Relaxed structures: Ti5Ge3 on CdSe(10-10)

The contact is strained to fit the semiconductor's face, in one or more orientations, and the learned potential PET-MAD chose the terminations. DFT then relaxed each cell, with the semiconductor's middle held.

A periodic cell with two interfaces (Cd37Ge30Se44Ti54), relaxed in r2SCAN:
165
Lattice="0 7.0889 0 -13.0384 0 0 4.3452 0.3587 38.764" pbc="T T T"
Se -8.692 0.879 0.627
Se -4.346 0.879 0.627
Se 0 0.879 0.627
Cd -8.692 3.544 0.627
Cd -4.346 3.544 0.627
Cd 0 3.544 0.627
Se -8.692 4.424 3.136
Se -4.346 4.424 3.136
Se 0 4.424 3.136
Cd -8.692 7.088 3.136
Cd -4.346 7.088 3.136
Cd 0 7.088 3.136
Se -10.865 0.879 4.391
Se -6.519 0.879 4.391
Se -2.173 0.879 4.391
Cd -10.865 3.544 4.391
Cd -6.519 3.544 4.391
Cd -2.173 3.544 4.391
Cd -10.864 7.085 6.819
Se -10.866 4.393 6.857
Cd -6.431 7.123 6.928
Cd -2.253 7.119 6.927
Se -6.5 4.425 6.955
Se -2.19 4.42 6.956
Se -8.686 0.868 8.045
Cd -4.347 3.349 8.019
Se -0.002 0.844 8.062
Cd -8.703 3.503 8.213
Cd 0.011 3.479 8.194
Se -4.342 0.779 8.39
Cd -9.292 5.887 9.75
Cd 0.653 5.852 9.751
Se -8.096 3.382 11.143
Se -0.584 3.389 11.132
Se -4.342 3.851 11.13
Se -6.752 6.985 11.225
Se -1.931 6.987 11.231
Se -10.86 0.701 11.326
Cd -4.341 1.139 11.374
Se -10.86 4.658 12.12
Ti -6.409 4.756 12.343
Ti -2.272 4.754 12.342
Ti -8.635 1.231 12.367
Ti -0.048 1.236 12.364
Ti -9.175 3.855 13.69
Ti 0.493 3.856 13.688
Ti -5.949 0.308 13.835
Ti -2.735 0.31 13.833
Ti -10.861 6.475 13.78
Ge -6.854 2.6 13.851
Ge -1.828 2.601 13.85
Ti -4.341 2.871 13.896
Ge -4.341 5.516 13.91
Ge -8.303 6.156 13.892
Ge -0.379 6.157 13.889
Ge -10.86 2.003 13.954
Ti -8.685 1.254 15.085
Ti 0.002 1.254 15.084
Ti -6.493 4.776 15.089
Ti -2.19 4.777 15.088
Ge -10.86 0.53 16.399
Ge -8.312 3.423 16.433
Ge -0.369 3.424 16.432
Ge -4.341 4.045 16.434
Ge -6.897 6.953 16.445
Ge -1.785 6.953 16.444
Ti -5.999 2.17 16.456
Ti -2.683 2.17 16.455
Ti -10.86 3.151 16.522
Ti -9.227 5.721 16.456
Ti 0.545 5.722 16.454
Ti -4.341 6.668 16.475
Ti -8.732 1.252 17.751
Ti 0.05 1.252 17.75
Ti -6.479 4.787 17.76
Ti -2.203 4.787 17.759
Ti -10.86 6.458 19.038
Ti -5.974 0.307 19.097
Ti -2.707 0.307 19.097
Ge -10.86 1.992 19.128
Ge -6.891 2.606 19.066
Ge -1.791 2.606 19.064
Ti -4.341 2.889 19.058
Ti -9.211 3.863 19.103
Ti 0.529 3.863 19.103
Ge -4.341 5.509 19.113
Ge -8.308 6.162 19.063
Ge -0.374 6.163 19.063
Ti -8.677 1.243 20.415
Ti -0.006 1.244 20.415
Ti -6.511 4.765 20.419
Ti -2.171 4.764 20.419
Ge 2.178 0.519 21.632
Ti -9.244 5.681 21.648
Ti 0.562 5.681 21.648
Ti -5.997 2.132 21.695
Ti -2.685 2.132 21.694
Ge -4.341 4.015 21.701
Ti -4.341 6.645 21.731
Ge -8.312 3.389 21.803
Ge -0.37 3.388 21.804
Ge -6.904 6.918 21.766
Ge -1.778 6.917 21.765
Ti 2.178 3.126 21.895
Ti -8.737 1.198 23.103
Ti 0.056 1.197 23.103
Ti -6.456 4.722 23.1
Ti -2.226 4.722 23.1
Ti 2.178 6.367 23.978
Ge -8.29 6.089 24.249
Ge -0.392 6.087 24.249
Ti -5.966 0.258 24.343
Ti -2.716 0.257 24.342
Ge -6.886 2.526 24.33
Ge -1.796 2.525 24.329
Ti -4.341 2.827 24.263
Ge 2.178 1.852 24.422
Ge -4.341 5.469 24.351
Ti -9.247 3.786 24.541
Ti 0.562 3.783 24.543
Ti -6.559 4.69 25.834
Ti -2.124 4.688 25.833
Ti -8.962 1.022 25.988
Ti 0.284 1.019 25.989
Se 2.176 5.054 26.083
Cd -4.34 1.068 26.709
Se -4.342 3.911 26.88
Se -6.85 6.936 26.883
Se -1.83 6.933 26.882
Se -0.423 3.249 27.053
Se -8.263 3.254 27.052
Se 2.18 0.934 27.891
Cd 2.171 3.543 28.413
Cd -6.132 2.591 28.885
Cd -2.559 2.589 28.885
Cd -6.447 0.386 30.512
Cd -2.25 0.383 30.512
Se -6.494 4.804 30.512
Se -2.201 4.802 30.512
Cd 2.172 0.318 30.563
Se 2.171 4.735 30.697
Se -8.698 1.203 31.823
Se 0.001 1.202 31.821
Cd -8.58 3.879 31.868
Cd -0.115 3.878 31.869
Cd -4.348 3.97 31.866
Se -4.348 1.281 31.967
Cd -8.693 0.358 34.373
Cd -4.347 0.358 34.373
Cd -0.001 0.358 34.373
Se -8.693 4.783 34.373
Se -4.347 4.783 34.373
Se -0.001 4.783 34.373
Se -6.52 1.238 35.628
Se -2.174 1.238 35.628
Se 2.172 1.238 35.628
Cd -6.52 3.903 35.628
Cd -2.174 3.903 35.628
Cd 2.172 3.903 35.628
Cd -6.52 0.358 38.137
Cd -2.174 0.358 38.137
Cd 2.172 0.358 38.137
Se -6.52 4.783 38.137
Se -2.174 4.783 38.137
Se 2.172 4.783 38.137
